Relaxed structures from a DFT study of these cases:
- H2 adsorbed on amorphous TiO2 with 4.1 OH per nm², carrying the product of O-H* + MoOF4 → O-MoOF3* + HF
- the reaction MoOF3* + H2 → MoHOF2* + HF on amorphous TiO2 with 4.1 OH per nm², carrying the product of O-H* + MoOF4 → O-MoOF3* + HF
- the reaction MoOF3* + H2 → MoHF3(OH)* on amorphous TiO2 with 4.1 OH per nm², carrying the product of O-H* + MoOF4 → O-MoOF3* + HF

They can include metastable forms and reference structures, such as a clean host or a free molecule. Learned potentials proposed many of the starting structures, and made any amorphous part.

A slab (F3H5MoO76Ti36), relaxed in r2SCAN+rVV10 with the first 47 atoms held:
121
Lattice="13 0 0 -6.5 11.2583 0 0 0 27.5" pbc="T T F"
O 7.145 3.862 6
O -3.152 5.491 6.403
O 4.19 3.112 6.476
O 3.922 0.177 6.751
Ti 8.773 4.061 6.781
O -2.293 8.465 6.923
O 9.6 2.466 7.042
Ti 5.65 3.967 7.07
Ti -2.344 6.75 7.476
Ti 3.905 1.723 7.724
O 5.365 5.664 7.66
Ti -2.189 10.043 7.885
O -0.652 6.258 7.987
Ti 9.406 1.253 8.396
O 8.118 4.448 8.43
O 4.618 8.38 8.356
O 4.009 11.092 8.418
O 5.609 2.754 8.466
O 7.615 0.843 8.588
O 2.293 1.978 8.579
O -0.467 9.516 8.633
O -3.709 9.711 8.83
Ti 5.281 6.845 9.042
O 4.681 0.531 9.054
O -3.212 6.684 9.059
O 7.301 7.459 9.077
O 1.489 4.777 9.332
O 6.505 10.214 9.358
Ti 4.756 9.804 9.48
Ti 6.247 1.338 9.596
Ti 8.244 5.801 9.605
Ti 0.102 5.889 9.558
Ti -5.104 9.102 9.731
O 9.808 2.031 9.946
O 3.756 6.204 9.909
Ti 1.299 1.832 10.098
Ti 0.307 9.35 10.187
O 2.165 9.78 10.227
O -0.526 1.768 10.281
O 6.402 5.481 10.282
O 0.693 7.411 10.531
Ti 2.87 4.807 10.566
O -1.097 5.112 10.661
O 4.293 3.589 10.766
O 5.373 8.192 10.752
O -0.17 11.157 10.923
O 1.778 0.325 10.963
O 6.782 2.565 11.061
Ti 10.989 1.424 11.204
O 8.902 5.039 11.155
O 1.808 3.082 11.345
O -1.393 8.985 11.252
O 4.374 10.723 11.281
Ti 5.811 4.255 11.44
O -4.391 8.768 11.433
Ti -2.453 4.95 11.838
Ti 2.653 10.14 11.966
O 1.973 5.533 12.094
O 8.759 0.724 12.162
O 10.69 3.058 12.151
Ti 1.523 7.3 12.277
Ti -2.833 8.577 12.321
O 4.709 5.589 12.369
Ti 5.086 7.509 12.37
O 3.122 8.145 12.362
O 0.913 9.357 12.411
O -2.45 6.765 12.526
Ti -0.76 10.451 12.587
Ti 2.137 0.071 12.738
Ti 7.451 1.863 12.687
O -2.688 10.61 12.735
O 6.813 7.019 12.97
O 11.887 1.177 13.094
Ti 1.877 3.37 13.22
O 6.36 3.87 13.299
O 6.263 0.74 13.462
O 5.439 8.995 13.476
O 2.146 1.628 13.598
O -5.581 10.339 13.635
O -2.196 4.764 13.79
O 0.433 6.836 13.799
Ti -1.451 2.989 13.878
O 0.262 3.681 13.939
H 0.185 5.9 13.896
O -1.173 9.101 13.915
Ti 7.332 8.387 14.009
Ti 5.314 10.798 13.968
O -3.766 8.181 14.057
O 3.447 10.533 14.129
O 8.372 2.562 14.155
O 3.265 4.019 14.201
Ti 4.798 4.933 14.189
Ti -2.921 6.441 14.431
O 4.406 6.67 14.663
H 7.076 0.417 14.977
O 8.54 5.624 14.984
Ti 7.521 4.148 15.063
Ti -0.333 8.195 15.153
O 1.421 8.777 15.203
O 10.772 2.429 15.372
O -1.607 6.885 15.561
O 7.755 0.333 15.677
O 5.904 4.653 15.669
O 6.76 8.103 15.691
O 5.803 11.15 15.682
Ti 9.069 1.853 15.837
Ti 2.647 9.958 15.804
H 6.446 10.591 16.138
Ti 5.068 7.516 16.151
O 3.998 8.938 16.421
O 8.228 3.244 16.536
H 10.866 0.355 16.736
F -0.71 9.276 16.693
O 9.891 0.373 16.787
O 5.238 0.595 16.814
H 5.391 5.62 17.639
O 5.042 6.521 17.637
F 1.574 9.882 17.564
Mo -0.1 11.033 17.72
F 7.493 1.14 18.339
O -0.876 10.539 19.117

A slab (F3H7MoO76Ti36), relaxed in r2SCAN+rVV10 with the first 47 atoms held:
123
Lattice="13 0 0 -6.5 11.2583 0 0 0 27.5" pbc="T T F"
O 7.145 3.862 6
O -3.152 5.491 6.403
O 4.19 3.112 6.476
O 3.922 0.177 6.751
Ti 8.773 4.061 6.781
O -2.293 8.465 6.923
O 9.6 2.466 7.042
Ti 5.65 3.967 7.07
Ti -2.344 6.75 7.476
Ti 3.905 1.723 7.724
O 5.365 5.664 7.66
Ti -2.189 10.043 7.885
O -0.652 6.258 7.987
Ti 9.406 1.253 8.396
O 8.118 4.448 8.43
O 4.618 8.38 8.356
O 4.009 11.092 8.418
O 5.609 2.754 8.466
O 7.615 0.843 8.588
O 2.293 1.978 8.579
O -0.467 9.516 8.633
O -3.709 9.711 8.83
Ti 5.281 6.845 9.042
O 4.681 0.531 9.054
O -3.212 6.684 9.059
O 7.301 7.459 9.077
O 1.489 4.777 9.332
O 6.505 10.214 9.358
Ti 4.756 9.804 9.48
Ti 6.247 1.338 9.596
Ti 8.244 5.801 9.605
Ti 0.102 5.889 9.558
Ti -5.104 9.102 9.731
O 9.808 2.031 9.946
O 3.756 6.204 9.909
Ti 1.299 1.832 10.098
Ti 0.307 9.35 10.187
O 2.165 9.78 10.227
O -0.526 1.768 10.281
O 6.402 5.481 10.282
O 0.693 7.411 10.531
Ti 2.87 4.807 10.566
O -1.097 5.112 10.661
O 4.293 3.589 10.766
O 5.373 8.192 10.752
O -0.17 11.157 10.923
O 1.778 0.325 10.963
O 6.78 2.548 11.074
Ti 10.988 1.436 11.212
O 8.914 5.048 11.156
O -1.396 8.986 11.225
O 4.374 10.737 11.287
O 1.802 3.077 11.355
Ti 5.82 4.24 11.428
O -4.398 8.76 11.429
Ti -2.444 4.95 11.85
Ti 2.648 10.144 11.977
O 1.963 5.53 12.093
O 8.742 0.733 12.194
O 10.651 3.06 12.189
Ti 1.518 7.295 12.277
O 3.12 8.138 12.347
Ti -2.827 8.58 12.3
O 4.699 5.567 12.359
Ti 5.075 7.487 12.356
O 0.913 9.362 12.41
O -2.433 6.771 12.52
Ti -0.766 10.453 12.57
Ti 2.134 0.063 12.731
Ti 7.433 1.866 12.732
O -2.688 10.612 12.717
O 6.813 6.988 12.942
O 11.864 1.181 13.105
Ti 1.855 3.351 13.235
O 6.372 3.862 13.281
O 6.246 0.725 13.484
O 5.449 8.957 13.463
O 2.139 1.61 13.609
O -5.596 10.316 13.59
O -2.16 4.79 13.813
O 0.414 6.85 13.791
Ti -1.498 2.979 13.928
H 0.154 5.92 13.9
O -1.177 9.083 13.864
Ti 5.324 10.772 13.911
O 0.243 3.626 13.973
O -3.747 8.211 14.038
Ti 7.342 8.351 13.973
O 3.451 10.467 14.072
O 3.261 3.994 14.201
Ti 4.793 4.915 14.168
O 8.276 2.5 14.283
Ti -2.875 6.486 14.428
O 4.387 6.649 14.637
O 8.556 5.713 14.901
H 7.044 0.354 14.961
Ti 7.558 4.217 15.044
Ti -0.315 8.253 15.145
O 1.469 8.724 15.207
O 10.675 2.446 15.406
O 5.929 4.714 15.643
O -1.584 6.97 15.602
O 5.83 11.132 15.623
O 7.675 0.266 15.709
O 6.783 8.062 15.662
Ti 2.717 9.907 15.776
Ti 8.978 1.889 16.009
Ti 5.105 7.446 16.127
H 6.392 10.512 16.107
O 4.063 8.89 16.387
H 10.937 0.332 16.513
O 8.318 3.481 16.533
F -0.639 9.596 16.495
O 9.968 0.317 16.659
O 5.31 0.808 17.083
O 5.067 6.497 17.649
F 1.679 9.885 17.557
Mo 0.133 11.229 17.649
H 5.415 5.596 17.663
F 8.035 1.391 17.831
H -0.699 10.103 18.556
O 6.682 0.459 19.501
H -0.291 11.191 20.148
